Relaxed structures from a DFT study of interstitial Ge at the 30° Shockley partial in Ge (Fd-3m)

They can include metastable forms and reference structures, such as a clean host or a free molecule. Learned potentials proposed many of the starting structures, and made any amorphous part.

The defect in the dipole's cell (Ge577, charge +2, net moment 0.8 μB), relaxed in r2SCAN:
577
Lattice="21.4749 -19.7064 0.976 20.3655 19.7064 -0.8394 0 0 16.0607" pbc="T T T"
Ge 12.514 9.419 -0.334
Ge 28.77 10.255 -0.282
Ge 17.222 6.143 -0.161
Ge 26.489 6.965 -0.191
Ge 26.47 9.415 -0.2
Ge 14.854 10.228 -0.213
Ge 14.883 12.698 -0.186
Ge 21.937 2.861 -0.053
Ge 17.276 3.685 -0.093
Ge 24.239 3.686 -0.081
Ge 24.184 6.141 -0.137
Ge 19.543 6.957 -0.134
Ge 19.524 9.416 -0.149
Ge 21.843 10.233 -0.147
Ge 21.853 12.692 -0.115
Ge 17.221 13.509 -0.122
Ge 24.167 13.514 -0.145
Ge 24.207 15.971 -0.075
Ge 17.287 15.97 -0.037
Ge 19.624 16.806 -0.021
Ge 19.743 -0.416 0.089
Ge 15.197 0.405 0.075
Ge 22.042 0.405 0.066
Ge 12.932 -0.428 0.155
Ge 12.969 -2.899 0.288
Ge 26.889 -2.862 0.272
Ge 29.328 -6.95 0.429
Ge 10.747 -6.3 0.46
Ge 31.665 -6.101 0.533
Ge 10.739 -3.894 0.459
Ge 31.656 -3.604 0.47
Ge 8.409 -7.02 0.583
Ge 6.141 -2.893 0.7
Ge 34.041 -2.899 0.891
Ge 6.205 -0.408 0.876
Ge 3.949 0.431 0.977
Ge 41.296 -0.428 1.114
Ge 39.011 0.424 1.181
Ge 4.237 2.888 1.207
Ge 6.605 3.689 1.283
Ge 34.303 -0.48 1.442
Ge 6.65 6.156 1.372
Ge 34.591 3.78 1.488
Ge 34.59 6.22 1.541
Ge 8.998 6.94 1.583
Ge 11.348 10.264 1.645
Ge 32.295 2.969 1.67
Ge 13.711 6.136 1.749
Ge 29.95 7.019 1.676
Ge 29.942 9.458 1.697
Ge 9.598 -0.652 1.793
Ge 11.433 2.811 1.755
Ge 13.753 3.67 1.834
Ge 27.661 6.158 1.805
Ge 16.039 6.956 1.83
Ge 16.029 9.419 1.81
Ge 25.311 10.228 1.817
Ge 25.313 12.679 1.844
Ge 18.454 2.862 1.939
Ge 25.406 2.866 1.929
Ge 20.767 3.68 1.943
Ge 27.696 3.703 1.865
Ge 20.709 6.137 1.883
Ge 23.022 6.955 1.871
Ge 23 9.411 1.858
Ge 18.357 10.233 1.856
Ge 18.377 12.695 1.89
Ge 20.701 13.516 1.902
Ge 30.085 -0.411 2.027
Ge 25.547 0.411 2.024
Ge 20.757 15.975 1.981
Ge 23.077 16.807 1.956
Ge 16.283 -0.419 2.136
Ge 23.247 -0.417 2.064
Ge 11.747 0.385 2.135
Ge 18.583 0.407 2.093
Ge 18.779 -16.809 2.199
Ge 21.1 -15.983 2.178
Ge 21.067 -3.688 2.212
Ge 16.42 -2.875 2.228
Ge 23.38 -2.872 2.217
Ge 21.146 -13.522 2.254
Ge 16.535 -12.681 2.309
Ge 23.471 -12.706 2.269
Ge 16.529 -10.23 2.335
Ge 23.485 -10.244 2.301
Ge 18.842 -9.416 2.297
Ge 25.814 -9.433 2.348
Ge 18.815 -6.96 2.283
Ge 25.799 -6.968 2.328
Ge 14.173 -6.163 2.349
Ge 21.128 -6.145 2.273
Ge 14.127 -3.708 2.293
Ge 28.08 -3.686 2.323
Ge 28.128 -6.151 2.41
Ge 9.581 -3.008 2.433
Ge 30.404 -2.835 2.409
Ge 30.493 -10.28 2.514
Ge 11.897 -9.457 2.457
Ge 11.882 -7.018 2.48
Ge 32.245 0.59 2.48
Ge 32.844 -6.957 2.579
Ge 7.254 -6.215 2.609
Ge 7.276 -3.776 2.654
Ge 35.196 -6.185 2.792
Ge 7.578 0.378 2.802
Ge 35.253 -3.721 2.89
Ge 37.614 -2.903 2.954
Ge 2.834 -0.426 2.977
Ge 0.55 0.419 3.042
Ge 37.903 -0.444 3.183
Ge 35.66 0.432 3.336
Ge 7.802 2.825 3.273
Ge 35.706 2.913 3.459
Ge 10.176 6.081 3.627
Ge 33.432 7.011 3.57
Ge 10.173 3.585 3.688
Ge 31.09 3.848 3.681
Ge 31.1 6.268 3.675
Ge 12.511 6.936 3.729
Ge 12.515 9.42 3.683
Ge 28.785 10.243 3.732
Ge 26.5 6.97 3.821
Ge 26.475 9.422 3.814
Ge 14.853 10.231 3.807
Ge 14.878 12.702 3.84
Ge 14.947 2.854 3.886
Ge 28.854 2.88 3.866
Ge 17.269 3.678 3.925
Ge 24.245 3.685 3.934
Ge 17.215 6.138 3.855
Ge 24.194 6.141 3.876
Ge 19.538 6.954 3.882
Ge 19.524 9.415 3.866
Ge 21.843 10.234 3.868
Ge 21.86 12.694 3.898
Ge 17.215 13.513 3.9
Ge 24.177 13.515 3.868
Ge 24.227 15.975 3.935
Ge 28.9 0.412 4.006
Ge 21.943 2.862 3.961
Ge 17.275 15.976 3.989
Ge 19.61 16.806 4.003
Ge 19.788 -0.414 4.09
Ge 26.634 -0.421 4.083
Ge 15.072 0.402 4.123
Ge 22.086 0.407 4.067
Ge 22.229 -16.815 4.179
Ge 17.65 -15.971 4.23
Ge 24.566 -15.986 4.199
Ge 17.592 -3.694 4.235
Ge 24.557 -3.697 4.249
Ge 19.895 -2.87 4.208
Ge 12.764 -0.454 4.233
Ge 17.678 -13.513 4.299
Ge 24.624 -13.523 4.28
Ge 19.994 -12.697 4.27
Ge 26.963 -12.714 4.345
Ge 19.998 -10.238 4.302
Ge 22.318 -9.425 4.305
Ge 15.345 -6.97 4.344
Ge 22.294 -6.966 4.29
Ge 24.616 -6.155 4.319
Ge 17.651 -6.149 4.292
Ge 12.97 -2.901 4.31
Ge 26.873 -2.869 4.29
Ge 13.068 -10.262 4.433
Ge 26.988 -10.244 4.371
Ge 15.369 -9.421 4.353
Ge 29.334 -6.95 4.444
Ge 29.327 -9.434 4.493
Ge 10.7 -6.171 4.484
Ge 31.674 -6.102 4.545
Ge 10.682 -3.708 4.491
Ge 31.685 -3.608 4.484
Ge 8.405 -7.017 4.6
Ge 6.185 -2.924 4.706
Ge 6.401 -0.457 4.822
Ge 34.075 -2.868 4.885
Ge 4.099 0.409 4.942
Ge 32.31 0.639 5.053
Ge 41.236 -0.428 5.174
Ge 4.26 2.878 5.211
Ge 34.454 -0.437 5.29
Ge 38.952 0.418 5.253
Ge 6.62 3.68 5.279
Ge 6.66 6.151 5.377
Ge 34.59 3.788 5.489
Ge 32.294 3.008 5.612
Ge 34.597 6.224 5.555
Ge 9.004 6.939 5.593
Ge 29.954 7.008 5.724
Ge 29.945 9.45 5.727
Ge 11.347 10.267 5.661
Ge 11.402 2.793 5.785
Ge 13.7 6.123 5.769
Ge 27.658 6.16 5.824
Ge 16.032 6.946 5.847
Ge 16.028 9.412 5.825
Ge 25.31 10.225 5.832
Ge 25.406 2.867 5.949
Ge 13.736 3.652 5.854
Ge 27.697 3.706 5.872
Ge 20.712 6.138 5.895
Ge 23.024 6.955 5.882
Ge 22.999 9.41 5.871
Ge 18.357 10.228 5.87
Ge 18.381 12.691 5.901
Ge 25.307 12.675 5.864
Ge 20.706 13.514 5.914
Ge 30.24 -0.379 5.951
Ge 18.458 2.863 5.952
Ge 20.768 3.681 5.956
Ge 20.765 15.974 5.989
Ge 23.088 16.808 5.963
Ge 16.32 -0.42 6.101
Ge 23.216 -0.419 6.109
Ge 18.61 0.408 6.075
Ge 25.505 0.411 6.083
Ge 18.762 -16.814 6.224
Ge 21.086 -15.981 6.199
Ge 21.063 -3.69 6.23
Ge 16.425 -2.876 6.234
Ge 23.374 -2.874 6.235
Ge 21.139 -13.521 6.273
Ge 16.538 -12.677 6.321
Ge 23.465 -12.701 6.287
Ge 23.484 -10.238 6.317
Ge 18.841 -9.415 6.314
Ge 18.812 -6.961 6.303
Ge 25.806 -6.96 6.342
Ge 21.125 -6.147 6.291
Ge 14.133 -3.712 6.314
Ge 28.097 -3.667 6.335
Ge 11.573 0.358 6.257
Ge 16.53 -10.228 6.351
Ge 11.897 -9.462 6.444
Ge 25.815 -9.426 6.366
Ge 11.886 -7.025 6.442
Ge 14.178 -6.167 6.356
Ge 28.138 -6.138 6.42
Ge 30.432 -2.813 6.409
Ge 30.495 -10.282 6.529
Ge 32.839 -6.953 6.598
Ge 7.246 -6.221 6.631
Ge 9.549 -2.998 6.582
Ge 7.254 -3.784 6.704
Ge 35.184 -6.166 6.814
Ge 35.23 -3.696 6.912
Ge 2.902 -0.424 6.936
Ge 7.391 0.416 6.925
Ge 37.59 -2.89 6.978
Ge 0.616 0.419 7.014
Ge 37.762 -0.422 7.246
Ge 9.528 -0.646 7.255
Ge 7.767 2.847 7.307
Ge 35.468 0.448 7.376
Ge 35.665 2.916 7.479
Ge 10.167 6.085 7.646
Ge 33.433 7.019 7.584
Ge 10.155 3.592 7.71
Ge 31.141 3.727 7.689
Ge 31.134 6.183 7.695
Ge 12.505 6.937 7.745
Ge 12.515 9.42 7.697
Ge 28.773 10.249 7.743
Ge 26.491 6.965 7.837
Ge 26.471 9.415 7.829
Ge 14.854 10.231 7.818
Ge 14.882 12.701 7.845
Ge 14.961 2.853 7.898
Ge 28.862 2.895 7.874
Ge 17.276 3.684 7.938
Ge 24.239 3.687 7.949
Ge 17.223 6.143 7.869
Ge 24.185 6.142 7.892
Ge 19.544 6.957 7.896
Ge 19.525 9.416 7.882
Ge 21.844 10.233 7.884
Ge 21.853 12.692 7.916
Ge 17.221 13.513 7.908
Ge 24.167 13.514 7.885
Ge 29.044 0.446 7.959
Ge 21.937 2.861 7.977
Ge 17.284 15.974 7.991
Ge 24.207 15.971 7.956
Ge 19.623 16.807 8.01
Ge 19.74 -0.416 8.118
Ge 26.743 -0.412 8.064
Ge 15.196 0.405 8.105
Ge 22.038 0.405 8.094
Ge 22.24 -16.815 8.185
Ge 24.577 -15.988 8.202
Ge 19.887 -2.871 8.225
Ge 12.931 -0.429 8.185
Ge 17.622 -15.978 8.25
Ge 17.667 -13.519 8.317
Ge 24.63 -13.526 8.288
Ge 19.986 -12.701 8.288
Ge 19.998 -10.241 8.318
Ge 22.318 -9.424 8.321
Ge 22.299 -6.964 8.305
Ge 17.641 -6.147 8.309
Ge 24.622 -6.15 8.332
Ge 17.584 -3.691 8.253
Ge 24.563 -3.689 8.262
Ge 12.969 -2.9 8.318
Ge 26.885 -2.864 8.302
Ge 26.97 -12.722 8.354
Ge 13.052 -10.24 8.45
Ge 26.989 -10.249 8.384
Ge 15.363 -9.424 8.37
Ge 15.334 -6.973 8.363
Ge 29.326 -9.435 8.507
Ge 29.328 -6.95 8.46
Ge 10.747 -6.301 8.49
Ge 10.739 -3.894 8.489
Ge 31.667 -3.601 8.503
Ge 8.411 -7.024 8.61
Ge 31.664 -6.097 8.563
Ge 6.142 -2.893 8.73
Ge 34.039 -2.844 8.915
Ge 6.205 -0.408 8.907
Ge 3.947 0.431 9.009
Ge 41.3 -0.427 9.148
Ge 39.017 0.42 9.211
Ge 4.238 2.888 9.236
Ge 6.606 3.689 9.313
Ge 34.271 -0.398 9.379
Ge 6.65 6.156 9.402
Ge 34.569 3.775 9.524
Ge 34.589 6.214 9.571
Ge 8.999 6.94 9.614
Ge 32.261 3.017 9.732
Ge 29.952 7.019 9.702
Ge 29.942 9.458 9.725
Ge 11.347 10.266 9.675
Ge 9.598 -0.652 9.823
Ge 11.434 2.811 9.785
Ge 13.711 6.136 9.779
Ge 27.662 6.162 9.833
Ge 16.029 9.419 9.839
Ge 25.312 10.228 9.846
Ge 13.753 3.67 9.864
Ge 27.701 3.709 9.887
Ge 20.71 6.137 9.913
Ge 16.039 6.956 9.86
Ge 23.023 6.955 9.901
Ge 23.001 9.411 9.888
Ge 18.358 10.233 9.886
Ge 18.377 12.695 9.918
Ge 25.313 12.679 9.873
Ge 20.701 13.516 9.933
Ge 30.076 -0.398 10.044
Ge 25.538 0.412 10.05
Ge 18.455 2.862 9.97
Ge 25.41 2.869 9.956
Ge 20.767 3.68 9.974
Ge 20.757 15.976 10.01
Ge 23.077 16.807 9.987
Ge 23.241 -0.417 10.093
Ge 18.583 0.407 10.124
Ge 18.772 -16.813 10.228
Ge 21.094 -15.983 10.206
Ge 21.066 -3.689 10.243
Ge 23.378 -2.872 10.247
Ge 16.283 -0.419 10.166
Ge 11.747 0.384 10.165
Ge 21.144 -13.523 10.284
Ge 16.531 -12.682 10.34
Ge 23.47 -12.707 10.299
Ge 23.484 -10.244 10.331
Ge 18.84 -9.417 10.327
Ge 18.814 -6.962 10.314
Ge 21.128 -6.146 10.303
Ge 14.127 -3.708 10.324
Ge 16.42 -2.875 10.258
Ge 32.234 0.65 10.297
Ge 16.528 -10.231 10.366
Ge 25.813 -9.432 10.378
Ge 25.799 -6.967 10.358
Ge 14.173 -6.163 10.379
Ge 28.127 -6.148 10.439
Ge 28.08 -3.682 10.353
Ge 30.401 -2.824 10.432
Ge 30.494 -10.28 10.544
Ge 11.897 -9.457 10.488
Ge 11.882 -7.018 10.511
Ge 9.582 -3.009 10.463
Ge 32.843 -6.954 10.606
Ge 7.255 -6.217 10.637
Ge 7.277 -3.778 10.683
Ge 35.192 -6.171 10.818
Ge 7.578 0.377 10.832
Ge 35.241 -3.702 10.905
Ge 37.608 -2.898 10.98
Ge 2.834 -0.427 11.01
Ge 0.55 0.419 11.073
Ge 37.891 -0.439 11.207
Ge 35.637 0.415 11.309
Ge 7.802 2.825 11.303
Ge 35.704 2.897 11.481
Ge 33.432 7.014 11.599
Ge 10.173 3.584 11.718
Ge 31.087 3.886 11.707
Ge 10.176 6.081 11.657
Ge 31.095 6.295 11.718
Ge 12.515 9.42 11.712
Ge 12.511 6.936 11.759
Ge 26.476 9.423 11.844
Ge 14.852 10.234 11.834
Ge 28.784 10.245 11.76
Ge 14.947 2.854 11.916
Ge 28.857 2.895 11.89
Ge 17.216 6.138 11.885
Ge 24.195 6.142 11.906
Ge 19.538 6.954 11.912
Ge 26.5 6.971 11.85
Ge 19.524 9.414 11.895
Ge 21.844 10.233 11.898
Ge 14.876 12.705 11.862
Ge 21.86 12.694 11.928
Ge 17.214 13.512 11.929
Ge 24.178 13.514 11.898
Ge 28.888 0.428 12.02
Ge 21.945 2.863 11.991
Ge 17.27 3.678 11.956
Ge 24.247 3.685 11.962
Ge 17.273 15.973 12.01
Ge 24.228 15.974 11.965
Ge 19.608 16.806 12.032
Ge 19.789 -0.414 12.122
Ge 26.628 -0.414 12.107
Ge 22.087 0.407 12.099
Ge 22.23 -16.816 12.204
Ge 24.567 -15.986 12.227
Ge 19.896 -2.87 12.239
Ge 15.072 0.402 12.154
Ge 17.643 -15.974 12.258
Ge 17.677 -13.517 12.328
Ge 24.624 -13.524 12.31
Ge 19.992 -12.698 12.3
Ge 19.998 -10.239 12.332
Ge 22.318 -9.425 12.335
Ge 22.294 -6.965 12.32
Ge 24.616 -6.154 12.349
Ge 17.652 -6.148 12.322
Ge 17.593 -3.693 12.266
Ge 24.557 -3.695 12.279
Ge 12.97 -2.901 12.34
Ge 26.871 -2.862 12.319
Ge 12.764 -0.454 12.263
Ge 26.963 -12.714 12.375
Ge 26.988 -10.244 12.4
Ge 15.37 -9.419 12.383
Ge 15.346 -6.968 12.375
Ge 13.07 -10.26 12.464
Ge 29.326 -9.434 12.523
Ge 29.332 -6.95 12.473
Ge 10.7 -6.17 12.514
Ge 10.682 -3.707 12.521
Ge 31.677 -3.609 12.509
Ge 8.405 -7.015 12.629
Ge 31.671 -6.103 12.573
Ge 6.186 -2.925 12.736
Ge 34.065 -2.873 12.913
Ge 6.402 -0.458 12.853
Ge 32.282 0.625 12.859
Ge 4.1 0.409 12.973
Ge 41.232 -0.429 13.207
Ge 4.26 2.878 13.241
Ge 34.431 -0.435 13.286
Ge 38.944 0.423 13.273
Ge 6.619 3.68 13.309
Ge 6.659 6.151 13.406
Ge 34.597 3.776 13.513
Ge 32.297 2.991 13.626
Ge 34.597 6.216 13.581
Ge 9.004 6.938 13.623
Ge 11.346 10.265 13.691
Ge 11.402 2.793 13.815
Ge 13.7 6.123 13.799
Ge 29.945 7.029 13.756
Ge 29.941 9.465 13.763
Ge 30.26 -0.368 13.949
Ge 13.736 3.652 13.885
Ge 27.696 3.709 13.897
Ge 20.712 6.138 13.926
Ge 27.656 6.163 13.856
Ge 16.032 6.947 13.876
Ge 23.024 6.955 13.912
Ge 16.027 9.413 13.852
Ge 22.999 9.41 13.902
Ge 18.357 10.228 13.9
Ge 25.31 10.225 13.863
Ge 18.381 12.69 13.93
Ge 25.307 12.675 13.895
Ge 20.706 13.513 13.944
Ge 18.459 2.863 13.982
Ge 25.406 2.869 13.98
Ge 20.77 3.681 13.986
Ge 20.764 15.974 14.018
Ge 23.088 16.808 13.992
Ge 16.321 -0.42 14.132
Ge 23.22 -0.418 14.142
Ge 18.611 0.409 14.107
Ge 25.511 0.412 14.115
Ge 18.771 -16.811 14.246
Ge 21.093 -15.981 14.225
Ge 21.141 -13.52 14.302
Ge 16.537 -12.679 14.349
Ge 23.467 -12.699 14.317
Ge 23.486 -10.236 14.347
Ge 18.842 -9.416 14.344
Ge 18.813 -6.961 14.333
Ge 21.126 -6.146 14.321
Ge 14.133 -3.711 14.344
Ge 21.064 -3.689 14.261
Ge 16.425 -2.876 14.265
Ge 23.375 -2.872 14.266
Ge 11.574 0.358 14.288
Ge 16.53 -10.229 14.381
Ge 25.817 -9.424 14.396
Ge 25.808 -6.957 14.372
Ge 14.179 -6.165 14.387
Ge 28.141 -6.132 14.45
Ge 28.099 -3.658 14.363
Ge 30.436 -2.805 14.435
Ge 11.898 -9.459 14.474
Ge 11.886 -7.022 14.473
Ge 30.494 -10.282 14.558
Ge 32.836 -6.955 14.625
Ge 9.549 -2.998 14.612
Ge 7.246 -6.221 14.662
Ge 7.254 -3.784 14.734
Ge 35.183 -6.175 14.841
Ge 35.231 -3.705 14.932
Ge 37.591 -2.906 15.006
Ge 2.902 -0.424 14.966
Ge 0.615 0.419 15.043
Ge 7.392 0.415 14.955
Ge 9.529 -0.646 15.286
Ge 37.77 -0.441 15.271
Ge 7.766 2.848 15.337
Ge 35.46 0.481 15.408
Ge 35.701 2.945 15.51
Ge 33.439 7.022 15.611
Ge 32.745 0.893 15.742
Ge 10.155 3.591 15.74
Ge 31.12 3.749 15.708
Ge 10.167 6.085 15.677
Ge 31.134 6.208 15.724
Ge 12.505 6.936 15.775
Ge 14.962 2.854 15.928
Ge 28.849 2.898 15.907
Ge 29.068 0.448 15.984
Ge 26.757 -0.409 16.096
Ge 22.242 -16.815 16.214
Ge 24.578 -15.988 16.232
Ge 17.656 -15.96 16.275
Ge 17.678 -13.504 16.345
Ge 24.631 -13.525 16.318
Ge 19.995 -12.691 16.318
Ge 20.003 -10.233 16.348
Ge 22.302 -6.96 16.335
Ge 17.642 -6.146 16.339
Ge 17.585 -3.69 16.283
Ge 24.566 -3.686 16.292
Ge 19.888 -2.871 16.256
Ge 26.97 -12.722 16.384
Ge 26.989 -10.249 16.414
Ge 15.365 -9.423 16.399
Ge 22.322 -9.419 16.352
Ge 15.335 -6.972 16.393
Ge 24.625 -6.147 16.363
Ge 13.054 -10.238 16.479
Ge 29.327 -9.435 16.536
